Relaxed crystal structures

Sc7Al8TaF48 (P-1), relaxed in r2SCAN:
{"group": "P-1", "cell": {"a": 10.547, "b": 10.603, "c": 10.625, "alpha": 90, "beta": 60.27, "gamma": 60.22}, "sites": [["Sc", "1a", 0, 0, 0], ["Sc", "1b", 0, 0, 0.5], ["Sc", "1c", 0, 0.5, 0], ["Sc", "1d", 0.5, 0, 0], ["Sc", "1e", 0.5, 0.5, 0], ["Sc", "1f", 0.5, 0, 0.5], ["Sc", "1g", 0, 0.5, 0.5], ["Al", "2i", 0.0002, 0.2498, 0.7498], ["Al", "2i", 0.0039, 0.2477, 0.2473], ["Al", "2i", 0.4979, 0.7519, 0.752], ["Al", "2i", 0.4999, 0.2491, 0.7513], ["Ta", "1h", 0.5, 0.5, 0.5], ["F", "2i", 0.0254, 0.1369, 0.6019], ["F", "2i", 0.0249, 0.6371, 0.1025], ["F", "2i", 0.0284, 0.8362, 0.872], ["F", "2i", 0.0322, 0.6003, 0.3365], ["F", "2i", 0.0327, 0.3345, 0.3685], ["F", "2i", 0.0335, 0.0996, 0.8353], ["F", "2i", 0.0387, 0.8634, 0.6281], ["F", "2i", 0.0446, 0.3606, 0.1243], ["F", "2i", 0.229, 0.6003, 0.6405], ["F", "2i", 0.2365, 0.1619, 0.6327], ["F", "2i", 0.236, 0.6617, 0.1334], ["F", "2i", 0.2371, 0.0952, 0.1325], ["F", "2i", 0.2633, 0.875, 0.905], ["F", "2i", 0.2643, 0.3729, 0.8346], ["F", "2i", 0.2638, 0.8729, 0.3346], ["F", "2i", 0.2665, 0.3719, 0.3997], ["F", "2i", 0.4414, 0.6813, 0.648], ["F", "2i", 0.458, 0.1691, 0.136], ["F", "2i", 0.4638, 0.6289, 0.3609], ["F", "2i", 0.4672, 0.1283, 0.8646], ["F", "2i", 0.4668, 0.3658, 0.9028], ["F", "2i", 0.4676, 0.8656, 0.4013], ["F", "2i", 0.4766, 0.8997, 0.6635], ["F", "2i", 0.4778, 0.3975, 0.1616]]}

Sc8Al7CrF48 (R-3), relaxed in r2SCAN:
{"group": "R-3", "cell": {"a": 10.663, "c": 26.153}, "sites": [["Sc", "6c", 0, 0, 0.25], ["Sc", "18f", 0.0025, 0.5012, 0.7493], ["Al", "3a", 0, 0, 0], ["Al", "9d", 0.5, 0, 0.5], ["Al", "9e", 0.5, 0, 0], ["Cr", "3b", 0, 0, 0.5], ["F", "18f", 0.0106, 0.2585, 0.1371], ["F", "18f", 0.011, 0.259, 0.6377], ["F", "18f", 0.0282, 0.2577, 0.3822], ["F", "18f", 0.0293, 0.2573, 0.8824], ["F", "18f", 0.0396, 0.161, 0.5418], ["F", "18f", 0.0434, 0.1545, 0.0398], ["F", "18f", 0.0624, 0.1754, 0.2943], ["F", "18f", 0.0626, 0.1751, 0.7945]]}

MnSc8Al7F48 (P-1), relaxed in r2SCAN:
{"group": "P-1", "cell": {"a": 10.493, "b": 10.598, "c": 10.623, "alpha": 60.7, "beta": 60.61, "gamma": 60.49}, "sites": [["Mn", "1a", 0, 0, 0], ["Sc", "2i", 0.2503, 0.2496, 0.2501], ["Sc", "2i", 0.2522, 0.2511, 0.7475], ["Sc", "2i", 0.2522, 0.7475, 0.2508], ["Sc", "2i", 0.255, 0.7471, 0.7463], ["Al", "1b", 0, 0, 0.5], ["Al", "1c", 0, 0.5, 0], ["Al", "1d", 0.5, 0, 0], ["Al", "1e", 0.5, 0.5, 0], ["Al", "1f", 0.5, 0, 0.5], ["Al", "1g", 0, 0.5, 0.5], ["Al", "1h", 0.5, 0.5, 0.5], ["F", "2i", 0.0739, 0.1662, 0.8792], ["F", "2i", 0.0845, 0.6512, 0.3774], ["F", "2i", 0.0858, 0.884, 0.6496], ["F", "2i", 0.0874, 0.3823, 0.1481], ["F", "2i", 0.1165, 0.6207, 0.9135], ["F", "2i", 0.1165, 0.9257, 0.1226], ["F", "2i", 0.119, 0.1177, 0.4126], ["F", "2i", 0.1231, 0.417, 0.6131], ["F", "2i", 0.1475, 0.3857, 0.3788], ["F", "2i", 0.1504, 0.8744, 0.3886], ["F", "2i", 0.1514, 0.3798, 0.8836], ["F", "2i", 0.1826, 0.8782, 0.8641], ["F", "2i", 0.3447, 0.117, 0.6189], ["F", "2i", 0.3451, 0.6106, 0.6199], ["F", "2i", 0.3457, 0.6302, 0.1058], ["F", "2i", 0.3516, 0.1131, 0.1222], ["F", "2i", 0.3781, 0.0847, 0.8847], ["F", "2i", 0.3823, 0.381, 0.0884], ["F", "2i", 0.3843, 0.5802, 0.3794], ["F", "2i", 0.3902, 0.8758, 0.5764], ["F", "2i", 0.4148, 0.1196, 0.3503], ["F", "2i", 0.4164, 0.8484, 0.1202], ["F", "2i", 0.421, 0.3448, 0.6163], ["F", "2i", 0.4223, 0.6063, 0.8451]]}

NiSc8Al7F48 (R-3), relaxed in r2SCAN:
{"group": "R-3", "cell": {"a": 10.409, "c": 26.543}, "sites": [["Ni", "3a", 0, 0, 0], ["Sc", "6c", 0, 0, 0.25], ["Sc", "18f", 0.0015, 0.5007, 0.2496], ["Al", "3b", 0, 0, 0.5], ["Al", "9d", 0.5, 0, 0.5], ["Al", "9e", 0.5, 0, 0], ["F", "18f", 0.0074, 0.2944, 0.8714], ["F", "18f", 0.0077, 0.2937, 0.3719], ["F", "18f", 0.0112, 0.7955, 0.8735], ["F", "18f", 0.0114, 0.7966, 0.3732], ["F", "18f", 0.0283, 0.8679, 0.0409], ["F", "18f", 0.036, 0.8801, 0.5393], ["F", "18f", 0.0504, 0.177, 0.2938], ["F", "18f", 0.0507, 0.1766, 0.7939]]}

CuSc8Al7F48 (P-1), relaxed in r2SCAN:
{"group": "P-1", "cell": {"a": 10.603, "b": 10.603, "c": 10.62, "alpha": 60.11, "beta": 60.12, "gamma": 60.05}, "sites": [["Cu", "1a", 0, 0, 0], ["Sc", "2i", 0.25, 0.25, 0.2501], ["Sc", "2i", 0.2505, 0.2508, 0.7494], ["Sc", "2i", 0.2506, 0.7494, 0.2508], ["Sc", "2i", 0.2508, 0.7495, 0.7491], ["Al", "1b", 0, 0, 0.5], ["Al", "1c", 0, 0.5, 0], ["Al", "1d", 0.5, 0, 0], ["Al", "1e", 0.5, 0.5, 0], ["Al", "1f", 0.5, 0, 0.5], ["Al", "1g", 0, 0.5, 0.5], ["Al", "1h", 0.5, 0.5, 0.5], ["F", "2i", 0.0742, 0.1667, 0.8776], ["F", "2i", 0.0857, 0.3807, 0.1499], ["F", "2i", 0.0864, 0.8885, 0.6496], ["F", "2i", 0.1151, 0.6208, 0.3489], ["F", "2i", 0.1146, 0.6219, 0.9143], ["F", "2i", 0.1153, 0.925, 0.1257], ["F", "2i", 0.1181, 0.847, 0.4174], ["F", "2i", 0.1218, 0.352, 0.4122], ["F", "2i", 0.1238, 0.4174, 0.6117], ["F", "2i", 0.1486, 0.0872, 0.3822], ["F", "2i", 0.1514, 0.3809, 0.8836], ["F", "2i", 0.1675, 0.8842, 0.875], ["F", "2i", 0.3469, 0.6148, 0.6203], ["F", "2i", 0.3492, 0.1192, 0.6169], ["F", "2i", 0.3517, 0.4125, 0.1171], ["F", "2i", 0.3759, 0.0836, 0.8878], ["F", "2i", 0.3782, 0.1475, 0.0884], ["F", "2i", 0.3812, 0.6524, 0.0839], ["F", "2i", 0.3854, 0.8791, 0.5836], ["F", "2i", 0.3859, 0.5836, 0.3789], ["F", "2i", 0.3862, 0.8785, 0.1512], ["F", "2i", 0.4144, 0.1206, 0.35], ["F", "2i", 0.4146, 0.6109, 0.8499], ["F", "2i", 0.4169, 0.3478, 0.6182]]}

Sc7Al8WF48 (R-3), relaxed in r2SCAN:
{"group": "R-3", "cell": {"a": 10.622, "c": 26.037}, "sites": [["Sc", "3a", 0, 0, 0], ["Sc", "9d", 0.5, 0, 0.5], ["Sc", "9e", 0.5, 0, 0], ["Al", "6c", 0, 0, 0.25], ["Al", "18f", 0.001, 0.5003, 0.7497], ["W", "3b", 0, 0, 0.5], ["F", "18f", 0.0112, 0.7611, 0.3879], ["F", "18f", 0.0126, 0.7625, 0.8882], ["F", "18f", 0.0314, 0.7646, 0.1333], ["F", "18f", 0.0316, 0.7638, 0.6339], ["F", "18f", 0.0482, 0.892, 0.2898], ["F", "18f", 0.048, 0.8919, 0.7899], ["F", "18f", 0.0487, 0.8719, 0.5457], ["F", "18f", 0.0521, 0.878, 0.0447]]}
